Relaxed structures: RbO8

One point defect at a time was put into RbO8: O interstitial; H interstitial. The perfect cell has 36 atoms. Its lattice was held, and the atoms relaxed.

RbO8 (P4/mmm), relaxed in LDA (SIESTA):
{"group": "P4/mmm", "cell": {"a": 4.9, "c": 5.282}, "sites": [["O", "8r", 0.28, 0.28, 0.3825], ["Rb", "1a", 0, 0, 0]]}

A neutral O interstitial in RbO8 (P4/mmm), 36-atom cell, relaxed in r2SCAN+D3(BJ) (our DFT code) (doubtful: the cell, or its vacuum, may be too small for this result):
{"group": "I4/mmm", "cell": {"a": 10.127, "c": 10.817}, "sites": [["O", "2b", 0, 0, 0.5], ["O", "16m", 0.1046, 0.1046, 0.2541], ["O", "16m", 0.1086, 0.1086, 0.1418], ["O", "32o", 0.1062, 0.3907, 0.3065], ["Rb", "8h", 0.1942, 0.1942, 0.5]]}

A neutral O interstitial in RbO8 (P4/mmm), 36-atom cell, relaxed in rVV10 (our DFT code) (doubtful: the cell, or its vacuum, may be too small for this result):
{"group": "I4/mmm", "cell": {"a": 10.294, "c": 10.704}, "sites": [["O", "2b", 0, 0, 0.5], ["O", "16m", 0.1051, 0.1051, 0.254], ["O", "16m", 0.1098, 0.1098, 0.1383], ["O", "32o", 0.1068, 0.3898, 0.3082], ["Rb", "8h", 0.1951, 0.1951, 0.5]]}

A neutral O interstitial in RbO8 (P4/mmm), 36-atom cell, relaxed in r2SCAN+D4 (our DFT code) (doubtful: the cell, or its vacuum, may be too small for this result):
{"group": "I4/mmm", "cell": {"a": 10.138, "c": 10.821}, "sites": [["O", "2b", 0, 0, 0.5], ["O", "16m", 0.1045, 0.1045, 0.2538], ["O", "16m", 0.1085, 0.1085, 0.1415], ["O", "32o", 0.1061, 0.3908, 0.3065], ["Rb", "8h", 0.1941, 0.1941, 0.5]]}

A neutral H interstitial in RbO8 (P4/mmm), 36-atom cell, relaxed in r2SCAN+D3(BJ) (our DFT code) (doubtful: the cell, or its vacuum, may be too small for this result):
{"group": "I4/mmm", "cell": {"a": 10.127, "c": 10.817}, "sites": [["H", "2b", 0, 0, 0.5], ["O", "16m", 0.1056, 0.1056, 0.2661], ["O", "16m", 0.1091, 0.1091, 0.1534], ["O", "32o", 0.1069, 0.3904, 0.3066], ["Rb", "8h", 0.2109, 0.2109, 0.5]]}

A neutral H interstitial in RbO8 (P4/mmm), 36-atom cell, relaxed in rVV10 (our DFT code) (doubtful: the cell, or its vacuum, may be too small for this result):
{"group": "I4/mmm", "cell": {"a": 10.294, "c": 10.704}, "sites": [["H", "2b", 0, 0, 0.5], ["O", "16m", 0.1063, 0.1063, 0.2671], ["O", "16m", 0.1101, 0.1101, 0.151], ["O", "32o", 0.1074, 0.3897, 0.3083], ["Rb", "8h", 0.2122, 0.2122, 0.5]]}

A neutral H interstitial in RbO8 (P4/mmm), 36-atom cell, relaxed in r2SCAN+D4 (our DFT code) (doubtful: the cell, or its vacuum, may be too small for this result):
{"group": "I4/mmm", "cell": {"a": 10.138, "c": 10.821}, "sites": [["H", "2b", 0, 0, 0.5], ["O", "16m", 0.1055, 0.1055, 0.2658], ["O", "16m", 0.109, 0.109, 0.1532], ["O", "32o", 0.1068, 0.3905, 0.3065], ["Rb", "8h", 0.2108, 0.2108, 0.5]]}

A neutral H interstitial in RbO8 (P4/mmm), 36-atom cell, relaxed in LDA (SIESTA) (doubtful: the cell, or its vacuum, may be too small for this result):
{"group": "I4/mmm", "cell": {"a": 9.8, "c": 10.563}, "sites": [["H", "2a", 0, 0, 0], ["O", "16m", 0.1072, 0.1072, 0.2235], ["O", "16m", 0.1105, 0.1105, 0.3407], ["O", "32o", 0.1084, 0.3895, 0.1913], ["Rb", "8h", 0.2183, 0.2183, 0]]}
